Relaxed structures from a DFT study of the reaction H* + Cl* → HCl(g) (recombinative desorption) at the two atoms of one dimer (Si-H and Ge-Cl) on otherwise H-covered Si(001)-2×1

They can include metastable forms and reference structures, such as a clean host or a free molecule. Learned potentials proposed many of the starting structures, and made any amorphous part.

A slab (ClGeH47Si111), relaxed in r2SCAN+rVV10 with the first 64 atoms held:
160
Lattice="15.3748 0 0 0 15.3748 0 0 0 25" pbc="T T F"
H 1.922 0.789 6
H 5.766 0.789 6
H 9.609 0.789 6
H 13.453 0.789 6
H 1.922 3.055 6
H 5.766 3.055 6
H 9.609 3.055 6
H 13.453 3.055 6
H 1.922 4.633 6
H 5.766 4.633 6
H 9.609 4.633 6
H 13.453 4.633 6
H 1.922 6.899 6
H 5.766 6.899 6
H 9.609 6.899 6
H 13.453 6.899 6
H 1.922 8.476 6
H 5.766 8.476 6
H 9.609 8.476 6
H 13.453 8.476 6
H 1.922 10.742 6
H 5.766 10.742 6
H 9.609 10.742 6
H 13.453 10.742 6
H 1.922 12.32 6
H 5.766 12.32 6
H 9.609 12.32 6
H 13.453 12.32 6
H 1.922 14.586 6
H 5.766 14.586 6
H 9.609 14.586 6
H 13.453 14.586 6
Si 1.922 1.922 6.968
Si 5.766 1.922 6.968
Si 9.609 1.922 6.968
Si 13.453 1.922 6.968
Si 1.922 5.766 6.968
Si 5.766 5.766 6.968
Si 9.609 5.766 6.968
Si 13.453 5.766 6.968
Si 1.922 9.609 6.968
Si 5.766 9.609 6.968
Si 9.609 9.609 6.968
Si 13.453 9.609 6.968
Si 1.922 13.453 6.968
Si 5.766 13.453 6.968
Si 9.609 13.453 6.968
Si 13.453 13.453 6.968
Si 0 1.922 8.327
Si 3.844 1.922 8.327
Si 7.687 1.922 8.327
Si 11.531 1.922 8.327
Si 0 5.766 8.327
Si 3.844 5.766 8.327
Si 7.687 5.766 8.327
Si 11.531 5.766 8.327
Si 0 9.609 8.327
Si 3.844 9.609 8.327
Si 7.687 9.609 8.327
Si 11.531 9.609 8.327
Si 0 13.453 8.327
Si 3.844 13.453 8.327
Si 7.687 13.453 8.327
Si 11.531 13.453 8.327
Si 3.877 0 9.684
Si 7.654 0 9.684
Si 11.564 0 9.684
Si 15.342 0 9.684
Si 3.875 3.843 9.683
Si 7.653 3.843 9.683
Si 11.563 3.844 9.685
Si 15.344 3.843 9.682
Si 3.877 7.687 9.684
Si 7.655 7.687 9.686
Si 11.564 7.687 9.685
Si 15.343 7.687 9.684
Si 3.875 11.531 9.683
Si 7.653 11.531 9.683
Si 11.563 11.53 9.685
Si 15.344 11.532 9.682
Si 1.922 0 10.958
Si 9.609 0 10.957
Si 1.922 3.844 10.959
Si 9.607 3.843 10.959
Si 1.922 7.687 10.959
Si 9.611 7.687 10.961
Si 1.922 11.531 10.959
Si 9.607 11.532 10.959
Si 5.765 0 11.126
Si 13.453 0 11.126
Si 5.764 3.842 11.124
Si 13.457 3.839 11.122
Si 5.766 7.687 11.128
Si 13.453 7.687 11.126
Si 5.764 11.533 11.124
Si 13.457 11.536 11.121
Si 1.922 1.922 12.274
Si 9.608 1.921 12.275
Si 1.921 5.765 12.275
Si 9.605 5.765 12.278
Si 1.921 9.609 12.275
Si 9.605 9.61 12.278
Si 1.922 13.453 12.274
Si 9.609 13.454 12.275
Si 5.765 1.922 12.528
Si 13.454 1.921 12.528
Si 5.761 5.762 12.525
Si 13.466 5.76 12.521
Si 5.761 9.613 12.525
Si 13.466 9.615 12.521
Si 5.765 13.453 12.528
Si 13.454 13.454 12.528
Si 0.11 1.922 13.768
Si 3.734 1.922 13.768
Si 7.796 1.922 13.768
Si 11.421 1.917 13.767
Si 11.436 5.718 13.75
Si 0.113 5.765 13.772
Si 3.732 5.765 13.768
Si 7.787 5.759 13.771
Si 0.113 9.609 13.772
Si 3.733 9.61 13.769
Si 7.787 9.616 13.771
Si 11.436 9.657 13.75
Si 0.11 13.453 13.769
Si 3.734 13.453 13.768
Si 7.796 13.453 13.768
Si 11.421 13.458 13.767
Si 0.718 0 14.988
Si 3.126 0 14.988
Si 8.405 0 14.988
Si 10.813 0 14.988
Si 0.717 3.842 14.99
Si 3.126 3.843 14.989
Si 8.405 3.84 14.993
Si 10.813 3.828 14.998
Si 0.715 7.687 14.994
Si 3.124 7.687 14.987
Si 8.345 7.687 14.995
Ge 10.799 7.687 14.952
Si 0.718 11.532 14.991
Si 3.126 11.532 14.989
Si 8.405 11.535 14.993
Si 10.813 11.547 14.998
H 0.182 0 16.381
H 3.662 0.001 16.381
H 7.869 -0.001 16.381
H 11.35 0 16.381
H 0.182 3.841 16.383
H 3.664 3.843 16.381
H 7.868 3.839 16.386
H 11.359 3.839 16.386
H 0.181 7.687 16.387
H 3.664 7.688 16.379
H 7.855 7.687 16.403
H 0.181 11.532 16.384
H 3.664 11.532 16.381
H 7.867 11.536 16.385
H 11.358 11.537 16.386
Cl 11.617 7.688 16.987
